Relaxed crystal structures

Ba2Fe2O5 (Amm2), relaxed in r2SCAN:
{"group": "Amm2", "cell": {"a": 3.715, "b": 5.872, "c": 12.165}, "sites": [["Ba", "2a", 0, 0, 0], ["Ba", "2a", 0, 0, 0.2847], ["Fe", "2b", 0.5, 0, 0.5169], ["Fe", "2b", 0.5, 0, 0.743], ["O", "2a", 0, 0, 0.7862], ["O", "4e", 0.5, 0.2146, 0.412], ["O", "4e", 0.5, 0.2265, 0.6299]]}

BaSrFe2O5 (Immm), relaxed in r2SCAN:
{"group": "Immm", "cell": {"a": 5.549, "b": 5.632, "c": 8.006}, "sites": [["Ba", "2d", 0.5, 0, 0.5], ["Sr", "2b", 0, 0.5, 0.5], ["Fe", "4i", 0, 0, 0.2264], ["O", "8k", 0.25, 0.25, 0.25], ["O", "2a", 0, 0, 0]]}

RaBaFe2O5 (Immm), relaxed in r2SCAN:
{"group": "Immm", "cell": {"a": 5.683, "b": 5.627, "c": 8.344}, "sites": [["Ba", "2d", 0.5, 0, 0.5], ["Ra", "2b", 0, 0.5, 0.5], ["Fe", "4i", 0, 0, 0.2215], ["O", "8k", 0.25, 0.25, 0.25], ["O", "2a", 0, 0, 0]]}

Ra2Fe2O5 (I4/mmm), relaxed in r2SCAN:
{"group": "I4/mmm", "cell": {"a": 5.682, "c": 8.456}, "sites": [["Ra", "4c", 0, 0.5, 0], ["Fe", "4e", 0, 0, 0.2202], ["O", "2a", 0, 0, 0], ["O", "8f", 0.25, 0.25, 0.25]]}

BaFe2O2S2 (C2/m), relaxed in r2SCAN:
{"group": "C2/m", "cell": {"a": 9.812, "b": 6.148, "c": 6.187, "beta": 128.33}, "sites": [["Ba", "2a", 0, 0, 0], ["Fe", "4i", 0.3525, 0, 0.0034], ["O", "4e", 0.25, 0.25, 0], ["S", "4i", 0.6382, 0, 0.3529]]}

BaFe2O4 (Fmmm), relaxed in r2SCAN:
{"group": "Fmmm", "cell": {"a": 6.127, "b": 7.861, "c": 9.536}, "sites": [["Ba", "4a", 0, 0, 0], ["Fe", "8i", 0, 0, 0.3575], ["O", "8d", 0.25, 0, 0.25], ["O", "8h", 0, 0.3333, 0]]}

BaFeOSI (C2/m), relaxed in r2SCAN:
{"group": "C2/m", "cell": {"a": 9.819, "b": 6.119, "c": 9.836, "beta": 94.63}, "sites": [["Ba", "2a", 0, 0, 0], ["Ba", "2d", 0.5, 0, 0.5], ["Fe", "4i", 0.3508, 0, -0.0001], ["O", "4e", 0.25, 0.25, 0], ["S", "4i", 0.5133, 0, 0.1737], ["I", "4i", 0.1526, 0, 0.3655]]}

BaMnFeOSe2 (P21/m), relaxed in r2SCAN:
{"group": "P2_1/m", "cell": {"a": 9.893, "b": 4.161, "c": 6.792, "beta": 89.79}, "sites": [["Ba", "2e", 0.2428, 0.75, 0.5047], ["Fe", "2e", 0.0843, 0.25, 0.1184], ["Mn", "2e", 0.4126, 0.25, 0.1198], ["Se", "2e", 0.0419, 0.25, 0.7643], ["Se", "2e", 0.4569, 0.25, 0.7557], ["O", "2e", 0.2441, 0.25, 0.261]]}

BaFe2O2Se2 (C2/m), relaxed in r2SCAN:
{"group": "C2/m", "cell": {"a": 9.96, "b": 6.169, "c": 6.321, "beta": 125.67}, "sites": [["Ba", "2a", 0, 0, 0], ["Fe", "4i", 0.3491, 0, 0.0027], ["O", "4e", 0.25, 0.25, 0], ["Se", "4i", 0.6322, 0, 0.3576]]}
